Relaxed structures: Al0.1875Ga0.8125As/Al0.8125Ga0.1875As0.625Sb0.375 on GaAs(001)

Each layer is strained to the substrate's lattice, and an alloy is one quasirandom cell.

A superlattice of the two layers (Al24As39Ga24Sb9), relaxed in r2SCAN:
96
Lattice="7.9917 0 0 0 7.9917 0 0 0 35.0423" pbc="T T T"
Ga 3.998 0 0.687
Al 7.988 0 0.725
Ga 4.018 3.996 0.652
Ga 7.971 3.996 0.697
As 2.007 0 2.109
As 5.984 0 2.118
As 2.011 3.996 2.075
As 5.982 3.996 2.113
Ga 2.008 2.005 3.512
Ga 5.986 1.998 3.527
Ga 2.008 5.986 3.512
Ga 5.986 5.994 3.527
As 0.004 2 4.929
As 3.993 2.001 4.944
As 0.004 5.991 4.929
As 3.993 5.99 4.944
Al 0.002 0 6.338
Al 0.001 3.995 6.341
Ga 3.995 0 6.358
Ga 3.996 3.996 6.36
As 1.993 0 7.763
As 6 0 7.764
As 1.994 3.995 7.761
As 5.999 3.995 7.761
Ga 2.001 2 9.176
Ga 5.992 2.002 9.181
Ga 2.001 5.991 9.177
Ga 5.992 5.989 9.181
As 0.004 1.999 10.592
As 3.993 2.001 10.595
As 0.004 5.991 10.592
As 3.993 5.99 10.595
Al 0.001 0 11.996
Ga 3.997 -0.001 12.003
Ga 0.01 3.995 12.009
Ga 3.987 3.995 12.016
As 6 -0.001 13.406
As 5.996 3.995 13.411
As 1.993 7.991 13.41
As 1.997 3.995 13.452
Ga 5.999 1.998 14.82
Ga 5.999 5.992 14.819
Ga 1.995 1.975 14.851
Ga 1.995 6.015 14.851
As 4.014 1.972 16.248
As 4.013 6.018 16.247
As 7.976 1.979 16.265
As 7.976 6.011 16.264
Al 4 3.995 17.603
Ga 7.989 3.995 17.655
Al 4.085 7.99 17.706
Al 7.907 7.991 17.719
As 5.989 7.99 19.233
Sb 2.017 3.995 19.269
Sb 5.978 3.995 19.267
Sb 2.006 7.991 19.27
Al 5.986 1.88 20.786
Al 5.987 6.109 20.79
Al 2.012 1.994 20.922
Al 2.012 5.996 20.922
As 7.954 1.959 22.246
As 7.956 6.031 22.25
As 4.042 1.958 22.298
As 4.04 6.03 22.301
Ga 7.907 3.993 23.612
Al 7.984 0.002 23.712
Al 4.116 3.992 23.669
Al 4.002 -0.001 23.785
Sb 1.976 3.997 25.183
As 6.035 3.997 25.163
As 1.957 7.99 25.163
As 6.031 7.991 25.168
Al 6.089 1.998 26.577
Al 6.087 5.994 26.584
Ga 1.896 1.889 26.703
Al 1.879 6.119 26.708
Sb 4.029 1.947 28.171
As 7.938 1.959 28.17
Sb 4.024 6.048 28.172
As 7.936 6.036 28.179
Ga 7.981 3.993 29.555
Al 7.875 0.004 29.671
Al 3.975 3.998 29.726
Al 4.138 0.001 29.889
Sb 1.952 0.001 31.279
As 6.07 0.001 31.344
Sb 1.934 3.997 31.285
Sb 6.03 3.994 31.272
Al 6.026 6.071 32.849
Al 6.025 1.92 32.852
Al 1.967 1.992 32.937
Al 1.967 6.001 32.936
As 4.017 1.984 34.278
As 7.969 1.981 34.342
As 4.017 6.008 34.276
As 7.968 6.011 34.342
